Relaxed structures from a DFT study of an N dangling bond (backed by two Si) near the interface of nitrided SiO2 on Si0.75Ge0.25(110) strained to Si

They can include metastable forms and reference structures, such as a clean host or a free molecule. Learned potentials proposed many of the starting structures, and made any amorphous part.

A reaction's end (Ge24H5N8O68Si131, net moment 1 μB), relaxed in HSE06:
236
Lattice="10.8886 0 0 0 11.5491 0 -0.7137 -0.4219 31.6983" pbc="T T T"
H 0.73 2.701 0.028
Si 1.358 7.744 0.515
Si 2.501 5.577 0.667
Si 0.781 3.984 0.815
Si 7.812 5.599 0.846
Si 7.749 1.791 0.915
Si 6.595 7.576 0.943
Si 2.802 9.525 0.911
Si 6.556 11.354 0.941
Si 7.963 9.469 1.047
Si 1.23 11.319 1.043
Si 2.39 1.819 1.17
Si 6.497 3.71 1.188
Ge 10.787 7.576 2.596
Si 9.302 1.761 2.736
Si 3.742 5.684 2.742
Si 9.29 5.667 2.715
Si 10.598 3.719 2.851
Ge 5.241 7.532 2.897
Si 3.929 9.505 2.928
Si 9.344 9.483 2.916
Si 5.252 11.395 2.901
Si 10.694 11.396 2.917
Si 3.852 1.726 2.982
Ge 5.106 3.748 3.05
Si 7.947 1.79 4.697
Si 1.122 3.749 4.739
Si 2.477 5.661 4.723
Si 8.001 5.668 4.728
Si 1.114 7.552 4.717
Ge 2.49 9.489 4.823
Si 6.601 11.432 4.809
Ge 2.457 1.779 4.88
Si 6.642 3.745 4.859
Si 6.592 7.521 4.853
Ge 7.966 9.468 4.859
Si 1.078 11.404 4.871
Ge 9.276 1.777 6.699
Ge 10.698 3.747 6.729
Si 3.878 5.641 6.656
Si 9.321 5.685 6.68
Si 10.682 7.584 6.693
Ge 3.907 1.806 6.829
Si 5.285 3.755 6.766
Si 5.23 7.561 6.76
Si 3.897 9.49 6.768
Si 9.315 9.474 6.82
Si 5.274 11.395 6.763
Si 10.648 11.384 6.782
Ge 2.522 5.651 8.639
Si 1.142 7.598 8.64
Si 7.938 1.79 8.688
Si 1.152 3.702 8.707
Si 6.596 3.709 8.694
Ge 7.959 5.662 8.65
Si 6.565 7.598 8.704
Si 2.543 9.473 8.691
Si 7.958 9.491 8.736
Ge 1.154 11.417 8.718
Si 6.609 11.41 8.704
Si 2.52 1.818 8.769
Si 9.306 1.787 10.614
Si -0.185 3.677 10.631
Ge 5.231 3.731 10.648
Si 3.882 5.688 10.599
Ge 9.371 5.66 10.641
Si -0.167 7.628 10.614
Si 5.237 7.586 10.64
Si 3.847 9.462 10.647
Si -0.22 -0.127 10.674
Ge 5.224 -0.137 10.676
Si 3.834 1.802 10.704
Si 9.322 9.505 10.657
Si 7.948 1.79 12.537
Ge 2.487 5.671 12.53
Si 1.173 -0.131 12.576
Si 1.147 3.685 12.566
Si 6.602 3.688 12.59
Ge 7.944 5.661 12.627
Si 1.122 7.632 12.585
Si 6.554 7.595 12.582
Si 2.531 9.509 12.593
Ge 7.968 9.507 12.641
Si 6.586 -0.097 12.658
Si 2.527 1.78 12.656
Ge -0.168 -0.154 14.548
Ge 9.289 1.8 14.503
Si -0.23 3.744 14.458
Si 5.239 3.665 14.485
Ge 3.935 5.654 14.491
Si -0.215 7.596 14.533
Si 5.264 7.644 14.529
Si 3.904 9.556 14.518
Si 5.295 -0.119 14.644
Si 3.87 1.762 14.617
Si 9.345 5.668 14.562
Si 9.317 9.49 14.626
Si 1.115 3.726 16.345
Si 6.541 3.695 16.402
Si 2.503 5.596 16.373
Ge 1.281 7.623 16.403
Si 6.67 7.668 16.417
Si 2.434 1.817 16.51
Ge 7.932 1.786 16.529
Ge 7.918 5.646 16.498
Si 2.592 9.598 16.455
Si 1.117 -0.129 16.558
Si 8.079 9.52 16.634
Si 6.587 -0.2 16.672
Si 3.926 5.647 18.183
Si 5.223 7.571 18.209
Si 5.215 3.722 18.302
Si -0.152 3.784 18.289
Si 9.452 5.717 18.31
Si 3.755 1.789 18.447
Si 9.354 1.879 18.435
Si 0.001 7.524 18.376
Si -0.236 -0.059 18.53
Si 3.805 9.388 18.458
Si 5.077 -0.102 18.558
Si 9.487 9.398 18.6
O 0.957 3.983 19.509
O 6.337 4.011 19.51
O 3.205 5.863 19.646
H 8.502 1.937 19.654
O 5.961 7.465 19.673
O 2.751 8.917 19.65
O 0.733 0.242 19.824
O 9.075 5.947 19.922
N 0.662 7.114 19.983
O 8.634 9.065 19.975
O 5.629 0.404 20.081
N 3.172 1.426 20.106
Si 1.675 1.06 20.842
Si 1.87 8.084 20.752
Si 10.294 6.359 20.95
Si 4.627 1.296 21.047
Si 1.06 3.928 21.132
Si 6.01 4.047 21.105
Si 3.457 5.698 21.239
Si 5.928 7.145 21.25
O 4.967 2.852 21.321
O 0.913 2.355 21.484
N 5.202 5.557 21.522
Si 8.55 8.482 21.492
O 1.133 9.249 21.615
O 2.521 4.44 21.651
O 7.434 7.34 21.726
N -0.211 4.9 21.803
O 7.345 3.575 21.906
N 2.844 7.177 21.909
O 9.842 7.591 21.912
O 2.033 0.125 22.096
O 5.157 8.305 22.083
O 8.302 9.782 22.395
O 4.696 0.676 22.532
O 8.262 0.928 22.539
Si 1.743 10.237 22.73
Si 7.826 2.447 22.994
Si 3.832 8.137 22.994
O 3.11 9.554 23.263
Si 8.069 11.049 23.343
Si 10.027 4.524 23.368
O 9.195 3.123 23.559
Si 5.541 0.786 23.909
O 6.506 2.133 23.942
O 9.007 5.671 23.872
O 0.713 10.456 23.918
O 6.567 11.077 23.958
O 0.504 4.485 24.251
O 4.272 7.589 24.459
O 9.096 10.879 24.568
O 6.772 6.838 24.779
O 4.46 0.712 25.122
Si -0.304 10.639 25.125
Si 8.192 6.163 25.188
Si 5.349 7.009 25.528
Si 0.947 5.171 25.635
O 0.83 6.808 25.625
O 9.087 7.303 25.899
O 0.072 0.422 25.975
O 4.794 5.573 25.966
O -0.167 9.307 26.044
O 2.398 4.591 26.06
H 7.925 5.033 26.085
Si -0.324 7.728 26.362
Si 4.188 -0.023 26.54
O 4.986 10.146 26.536
O -0.232 4.734 26.652
Si 3.822 4.686 26.86
O 5.58 7.784 26.947
O 2.657 11.137 26.957
O 4.688 3.333 27.105
Si -0.425 0.824 27.459
O 8.996 0.144 27.59
O 4.816 0.852 27.735
O -0.502 2.4 27.743
Si 5.62 9.218 27.684
O -0.215 7.477 27.958
O 7.117 9.755 27.968
Si -0.294 3.969 28.052
O 3.494 5.29 28.323
Si 4.903 2.326 28.359
Si 1.922 10.783 28.373
O 0.637 0.194 28.515
O 1.509 9.24 28.625
Si 8.233 10.712 28.618
O 1.102 4.24 28.812
O 9.383 4.62 28.908
O 4.77 9.245 29.091
O 6.266 2.351 29.239
Si 0.728 7.92 29.188
O 3.655 2.658 29.321
O 9.353 9.749 29.269
Si 2.261 5.231 29.37
O 1.795 6.76 29.503
O 2.965 11.102 29.582
O 7.588 0.122 29.744
O 8.636 2.59 30.231
Si 7.329 1.631 30.271
Si 3.993 10.047 30.286
Si 8.88 4.187 30.38
H 2.469 1.058 30.703
N -0.084 8.045 30.717
Si 9.684 9.348 30.794
Si 3.415 3.08 30.862
N 2.666 4.64 30.925
O 7.607 5.001 30.957
O 5.008 10.894 31.205
O 3.111 9.12 31.287
N 2.544 1.748 31.445
H 4.992 7.221 31.449
O 10.013 4.48 31.483
O 8.299 8.925 31.484
O -0.561 10.665 31.501
O 4.838 3.26 31.557
